Relaxed point defects in Cu2SiS3 (Cc)

Each is one defect in a periodic cell, named by the atoms that it adds and removes. Nearby atoms may have rearranged, and its site needn't be the most stable one. Unless it was free, the lattice is the bulk crystal's, which may come from another functional.

Cd in place of one Si atom (CdCu16S24Si7, charge -2), loosely relaxed in r2SCAN:
48
Lattice="-5.1343 5.5517 5.9666 -5.1343 -5.5517 5.9666 7.4823 5.5517 5.9733" pbc="T T T"
Cu -1.019 -0.963 3.033
Cu -1.085 2.784 3.05
S -2.106 0.888 3.74
S 1.158 2.672 3.678
Cu -5.108 2.747 5.947
Cu 1.164 2.747 5.938
Cu -5.139 -4.631 5.985
Cu -1.921 0.996 6.026
Cd -4.935 -1.006 6.112
Si -1.916 4.625 6.059
Si 4.452 4.615 6.104
S 3.343 2.917 6.625
S 0.104 4.618 6.621
S -2.941 2.895 6.661
S 6.448 4.587 6.722
S 0.28 0.856 6.839
S -2.632 -0.928 6.852
Cu -2.97 2.821 8.934
Cu 3.406 2.8 8.891
Cu 0.131 4.637 8.89
Si -6.085 1.032 9.037
Si 3.394 6.44 9.007
Cu -2.924 -0.952 9.06
Si 0.324 0.963 9.08
Si -2.898 6.522 9.066
S 2.316 4.703 9.535
S -4.049 0.953 9.62
S -0.769 2.674 9.609
S -0.879 6.506 9.646
S 2.393 8.196 9.648
S 2.339 0.941 9.667
S -7.122 -0.817 9.806
S -0.749 -0.829 9.844
S -7.119 2.699 9.789
S -3.952 4.714 9.819
Cu -3.954 0.911 11.879
Cu -0.823 2.709 11.883
Cu -0.856 6.529 11.947
Cu -7.009 2.692 12.048
Si -3.814 4.598 12.071
S -1.799 4.606 12.617
S -1.804 0.839 12.72
S -4.795 2.854 12.663
S -8.115 0.858 12.788
S 1.212 2.64 12.773
S 1.226 6.582 12.895
Cu -4.92 2.826 14.936
Cu -1.797 4.582 14.912

Cd in place of one Si atom (CdCu16S24Si7), loosely relaxed in r2SCAN:
48
Lattice="-5.1343 5.5517 5.9666 -5.1343 -5.5517 5.9666 7.4823 5.5517 5.9733" pbc="T T T"
Cu -1.045 -0.999 2.978
Cu -1.015 2.668 3.074
S 1.191 2.697 3.647
S -2.092 0.831 3.752
Cu -5.076 2.715 5.922
Cu 1.194 2.796 5.896
Cu -1.936 0.992 5.991
Cd -4.99 -1.038 6.11
Si -1.899 4.618 6.058
Si 4.451 4.594 6.1
S 3.351 2.883 6.623
S 0.122 4.628 6.626
S -2.934 2.89 6.677
S 6.462 4.554 6.695
S -2.658 -0.911 6.824
S 0.3 0.888 6.822
Cu -2.943 2.815 8.939
Cu 3.421 2.757 8.871
Cu 0.146 4.627 8.882
Cu -2.917 -0.926 9.026
Si -6.071 1.001 9.038
Si 3.369 6.416 9.017
Si 0.328 0.962 9.075
Si -2.87 6.504 9.052
S 2.324 4.652 9.542
S -4.029 0.954 9.63
S -0.757 2.687 9.632
S -0.857 6.506 9.643
S 2.398 8.194 9.639
S 2.347 0.92 9.679
S -7.101 -0.858 9.796
S -0.746 -0.841 9.825
S -7.115 2.682 9.78
S -3.956 4.717 9.801
Cu -3.945 0.924 11.884
Cu 2.336 0.914 11.936
Cu -0.813 2.696 11.882
Cu -0.834 6.508 11.934
Cu -7.019 2.74 12.017
Si -3.809 4.606 12.056
S -4.812 2.86 12.645
S -1.794 4.598 12.618
S -1.803 0.822 12.739
S -8.102 0.861 12.774
S 1.195 2.579 12.811
S 1.242 6.573 12.9
Cu -4.906 2.817 14.908
Cu -1.78 4.578 14.901

Cd in place of one Si atom (CdCu16S24Si7, charge +2), loosely relaxed in r2SCAN:
48
Lattice="-5.1343 5.5517 5.9666 -5.1343 -5.5517 5.9666 7.4823 5.5517 5.9733" pbc="T T T"
Cu -1.064 -0.977 3.006
Cu -1.004 2.665 3.053
S 1.181 2.711 3.653
S -2.096 0.853 3.782
Cu 1.213 2.808 5.895
Cu -5.133 -4.645 5.969
Cu -1.956 0.981 6.028
Cu -5.075 2.744 5.967
Cd -5.011 -0.997 6.089
Si -1.899 4.624 6.059
Si 4.45 4.627 6.106
S 3.343 2.909 6.643
S 0.124 4.637 6.633
S -2.933 2.895 6.695
S 6.456 4.579 6.728
S -2.679 -0.921 6.839
S 0.273 0.905 6.835
Cu 3.437 2.797 8.883
Cu 0.135 4.65 8.881
Cu -2.92 -0.91 9.038
Si -6.084 0.999 9.047
Cu -2.936 2.824 8.958
Si 3.364 6.44 9.026
Si 0.324 0.985 9.089
Si -2.884 6.508 9.061
S 2.307 4.671 9.531
S -4.026 0.963 9.636
S 2.351 0.964 9.681
S -0.762 2.718 9.662
S -0.864 6.524 9.658
S 2.39 8.209 9.677
S -7.107 -0.862 9.794
S -0.74 -0.825 9.833
S -7.111 2.699 9.802
S -3.967 4.725 9.815
Cu -3.954 0.946 11.895
Cu -0.789 2.751 11.911
Cu -0.868 6.536 11.933
Cu -6.992 2.759 12.041
Si -3.828 4.631 12.069
S -1.805 0.857 12.743
S -4.816 2.869 12.672
S -1.809 4.623 12.657
S -8.096 0.872 12.774
S 1.218 2.586 12.803
S 1.215 6.588 12.905
Cu -4.894 2.824 14.929
Cu -1.796 4.595 14.944

Cd in place of one Si atom (CdCu16S24Si7, charge -1, atomic moments summing to 0.9 μB), loosely relaxed in r2SCAN:
48
Lattice="-5.1343 5.5517 5.9666 -5.1343 -5.5517 5.9666 7.4823 5.5517 5.9733" pbc="T T T"
Cu -1.032 -0.996 3.006
Cu -1.061 2.714 3.08
S 1.171 2.684 3.656
S -2.103 0.844 3.752
Cu -5.107 2.733 5.943
Cu 1.166 2.774 5.913
Cu -1.932 0.996 6.008
Cd -4.974 -1.026 6.113
Si -1.91 4.622 6.062
Si 4.445 4.605 6.103
S 3.338 2.903 6.617
S 0.106 4.624 6.628
S -2.947 2.897 6.67
S 6.448 4.577 6.713
S -2.649 -0.917 6.833
S 0.29 0.872 6.835
Cu -2.959 2.813 8.939
Cu 3.413 2.767 8.872
Cu 0.132 4.637 8.891
Cu -2.922 -0.94 9.038
Si -6.08 1.012 9.037
Si 3.369 6.423 9.017
Si 0.324 0.966 9.084
Si -2.887 6.511 9.057
S 2.318 4.667 9.541
S -4.042 0.949 9.627
S -0.766 2.682 9.625
S -0.875 6.509 9.646
S 2.34 0.929 9.679
S 2.391 8.19 9.65
S -7.12 -0.837 9.803
S -0.746 -0.834 9.834
S -7.123 2.68 9.785
S -3.955 4.715 9.808
Cu -3.954 0.92 11.887
Cu -0.822 2.702 11.884
Cu -0.851 6.519 11.945
Cu 2.336 0.923 11.951
Cu -7.02 2.717 12.032
Si -3.815 4.6 12.063
S -1.802 4.603 12.618
S -1.808 0.831 12.736
S -4.808 2.86 12.653
S -8.11 0.86 12.78
S 1.194 2.606 12.81
S 1.228 6.572 12.899
Cu -4.917 2.822 14.921
Cu -1.796 4.576 14.908

Cd in place of one Si atom (CdCu16S24Si7, charge +1, atomic moments summing to 0.9 μB), loosely relaxed in r2SCAN:
48
Lattice="-5.1343 5.5517 5.9666 -5.1343 -5.5517 5.9666 7.4823 5.5517 5.9733" pbc="T T T"
Cu -1.043 -0.998 2.983
Cu -1.011 2.663 3.053
S 1.182 2.698 3.641
S -2.089 0.832 3.762
Cu -5.073 2.729 5.935
Cu 1.206 2.795 5.886
Cu -1.944 0.984 6.009
Si -1.895 4.621 6.048
Cd -5.001 -1.011 6.079
Si 4.451 4.602 6.099
S 3.345 2.889 6.631
S 0.124 4.629 6.623
S -2.932 2.894 6.677
S 6.461 4.564 6.702
S -2.668 -0.922 6.828
S 0.285 0.892 6.826
Cu -2.94 2.823 8.94
Cu 3.427 2.767 8.875
Cu 0.145 4.631 8.877
Cu -2.917 -0.924 9.029
Si -6.076 0.994 9.028
Si 3.373 6.426 9.016
Si -2.873 6.502 9.049
Si 0.326 0.969 9.081
S 2.319 4.661 9.522
S -4.025 0.957 9.62
S -0.761 2.699 9.642
S -0.858 6.511 9.637
S 2.4 8.201 9.65
S 2.349 0.931 9.674
S -7.103 -0.863 9.785
S -0.739 -0.841 9.825
S -7.112 2.683 9.777
S -3.962 4.721 9.802
Cu -3.94 0.929 11.879
Cu 2.34 0.913 11.937
Cu -0.804 2.721 11.892
Cu -0.848 6.519 11.919
Cu -7.014 2.741 12.016
Si -3.825 4.612 12.057
S -4.823 2.855 12.648
S -1.808 4.612 12.625
S -1.8 0.838 12.735
S -8.104 0.859 12.766
S 1.208 2.588 12.796
S 1.228 6.58 12.888
Cu -4.888 2.814 14.908
Cu -1.783 4.581 14.904
